Relaxed structures: Fd-3m Ti2C(100) on Fm-3m HoS(100)

2 cells of Ti2C(100) on 5 of HoS(100), with [010] along [01-3]; the film is strained by +0.2% and +0.2% in the plane and −0.2% along its normal. The learned potential PET-MAD placed the film on the substrate, for up to three pairs of terminations. DFT then relaxed up to 6 Å on each side of the interface, with the rest of the substrate held and the rest of the film rigid, and the same atoms of each slab alone.

The interface (24 C, 25 Ho, 25 S and 48 Ti atoms), relaxed in r2SCAN+rVV10:
122
Lattice="3.8588 7.7177 0 -7.7177 3.8588 0 0 0 38.4" pbc="T T F"
S -1.93 1.932 6.97
S -5.789 5.791 6.97
S -1.93 5.791 6.97
S 1.929 5.791 6.97
S -1.93 9.649 6.97
Ho 0 0.002 7.284
Ho -3.859 3.86 7.284
Ho 0 3.86 7.284
Ho -3.859 7.719 7.284
Ho 0 7.719 7.284
Ho -1.929 1.929 9.847
Ho -5.788 5.788 9.847
Ho -1.929 5.788 9.847
Ho 1.929 5.788 9.847
Ho -1.929 9.647 9.847
S -0.001 0.001 9.918
S -3.86 3.86 9.918
S -0.001 3.86 9.918
S -3.86 7.719 9.918
S -0.001 7.719 9.918
Ho 0 0 12.636
S -1.929 1.929 12.636
Ho -3.859 3.859 12.636
Ho 0 3.859 12.636
S -5.788 5.788 12.636
S -1.929 5.788 12.636
S 1.929 5.788 12.636
Ho -3.859 7.718 12.636
Ho 0 7.718 12.636
S -1.929 9.647 12.636
Ho -1.932 1.913 15.356
S -3.867 3.835 15.353
S -0.004 3.838 15.412
Ho -5.808 5.746 15.388
Ho -1.923 5.758 15.399
S -3.873 7.689 15.361
S -0.005 7.696 15.363
S 3.843 7.689 15.356
Ho -1.947 9.63 15.389
Ho 1.917 5.764 15.477
S -1.961 1.926 18.023
Ho -3.805 3.833 18.058
S -5.743 5.617 18.09
S -1.795 5.729 18.093
Ho 3.719 7.658 18.058
S -2.061 9.651 18.075
Ho 0.123 3.703 18.227
Ho -3.813 7.551 18.158
Ho -0.105 7.839 18.165
S 1.883 5.736 18.382
C -3.537 7.4 20.548
Ti -2.323 9.166 20.538
Ti -1.679 6.309 20.552
C -0.469 8.1 20.562
Ti -3.345 2.275 20.823
C 1.203 2.631 20.766
Ti -4.597 5.558 20.752
Ti -5.443 8.277 20.834
C -1.442 1.435 20.867
Ti 1.449 7.307 20.87
Ti -7.306 4.573 21.048
Ti -0.646 3.337 21.158
Ti -3.516 7.29 22.736
Ti -0.538 8.243 22.758
C -3.492 2.44 22.905
Ti -5.318 3.443 22.934
Ti -2.619 4.389 22.948
C -4.447 5.386 22.862
Ti -6.279 6.393 22.915
C 1.324 7.281 22.94
C -5.362 8.273 22.922
Ti -1.641 1.45 22.981
Ti 0.456 5.393 22.975
Ti -4.497 10.161 22.976
Ti -3.523 2.541 25
C -5.404 3.439 25.043
C -2.524 4.398 25.049
Ti -4.411 5.297 24.981
Ti 1.365 7.208 25.026
Ti -5.418 8.333 25.014
Ti -0.616 3.524 25.082
Ti -7.301 4.31 25.09
C 0.387 5.362 25.059
Ti -1.528 6.254 25.095
Ti -2.532 9.292 25.095
C -4.443 10.182 25.06
Ti -5.478 3.407 27.15
Ti -2.442 4.421 27.149
Ti 0.31 5.337 27.15
Ti -4.371 10.21 27.149
Ti -1.474 1.528 27.212
C -0.584 3.435 27.192
C -7.334 4.393 27.194
Ti -6.444 6.302 27.211
C -1.545 6.322 27.194
Ti -3.404 7.316 27.212
Ti -0.656 8.231 27.211
C -2.514 9.223 27.192
C -1.557 1.5 29.299
Ti -3.46 2.407 29.294
Ti -0.558 3.356 29.291
Ti -7.362 4.475 29.292
Ti -4.463 5.424 29.293
C -6.363 6.328 29.3
Ti -1.574 6.404 29.292
C -3.487 7.288 29.299
Ti 1.325 7.353 29.293
Ti -5.389 8.195 29.294
C -0.574 8.258 29.3
Ti -2.488 9.145 29.291
Ti -5.306 3.468 31.271
Ti -2.614 4.364 31.266
Ti 0.483 5.397 31.271
Ti -4.543 10.152 31.266
Ti -1.643 1.471 31.356
Ti -6.278 6.356 31.357
Ti -3.572 7.259 31.356
Ti -0.49 8.285 31.357
C -3.481 2.472 31.503
C -4.44 5.356 31.501
C 1.348 7.286 31.501
C -5.41 8.26 31.503

The strained slab of Fd-3m Ti2C(100) alone (24 C and 48 Ti atoms), relaxed in r2SCAN+rVV10:
72
Lattice="3.8588 7.7177 0 -7.7177 3.8588 0 0 0 24" pbc="T T F"
C -1.574 1.446 6.562
C -6.427 6.26 6.562
C -3.503 7.235 6.562
C -0.639 8.19 6.562
Ti -3.486 2.309 6.729
Ti -4.515 5.397 6.729
Ti 1.273 7.327 6.729
Ti -5.415 8.098 6.729
Ti -0.584 3.25 6.784
Ti -7.417 4.456 6.784
Ti -1.629 6.386 6.784
Ti -2.513 9.039 6.784
Ti -1.647 1.422 8.742
Ti -6.355 6.284 8.742
Ti -3.576 7.21 8.742
Ti -0.566 8.214 8.742
C -3.514 2.392 8.792
Ti -5.363 3.399 8.807
Ti -2.639 4.307 8.807
C -4.488 5.314 8.792
Ti 0.425 5.329 8.807
C 1.301 7.244 8.792
C -5.443 8.181 8.792
Ti -4.568 10.096 8.807
Ti -3.544 2.484 10.879
C -5.446 3.372 10.914
C -2.556 4.335 10.913
Ti -4.457 5.222 10.879
C 0.343 5.301 10.913
Ti 1.331 7.152 10.879
Ti -5.474 8.273 10.879
C -4.485 10.123 10.913
Ti -0.652 3.455 10.96
Ti -7.349 4.251 10.961
Ti -1.561 6.181 10.961
Ti -2.582 9.243 10.96
Ti -5.519 3.346 13.018
Ti -2.482 4.36 13.017
Ti 0.269 5.275 13.018
Ti -4.412 10.148 13.017
Ti -1.515 1.467 13.079
C -0.625 3.373 13.059
C -7.374 4.331 13.062
Ti -6.485 6.24 13.079
C -1.586 6.261 13.062
Ti -3.445 7.255 13.079
Ti -0.697 8.17 13.079
C -2.555 9.161 13.059
C -1.598 1.438 15.167
Ti -3.501 2.346 15.162
Ti -0.599 3.295 15.159
Ti -7.403 4.413 15.16
Ti -4.504 5.362 15.161
C -6.403 6.267 15.168
Ti -1.615 6.343 15.16
C -3.528 7.227 15.167
Ti 1.284 7.292 15.161
Ti -5.43 8.134 15.162
C -0.615 8.196 15.168
Ti -2.529 9.083 15.159
Ti -5.346 3.406 17.139
Ti -2.655 4.302 17.134
Ti 0.442 5.335 17.139
Ti -4.584 10.09 17.134
Ti -1.684 1.409 17.224
Ti -6.319 6.295 17.225
Ti -3.613 7.198 17.224
Ti -0.531 8.224 17.225
C -3.522 2.41 17.371
C -4.481 5.295 17.369
C 1.307 7.224 17.369
C -5.451 8.198 17.371
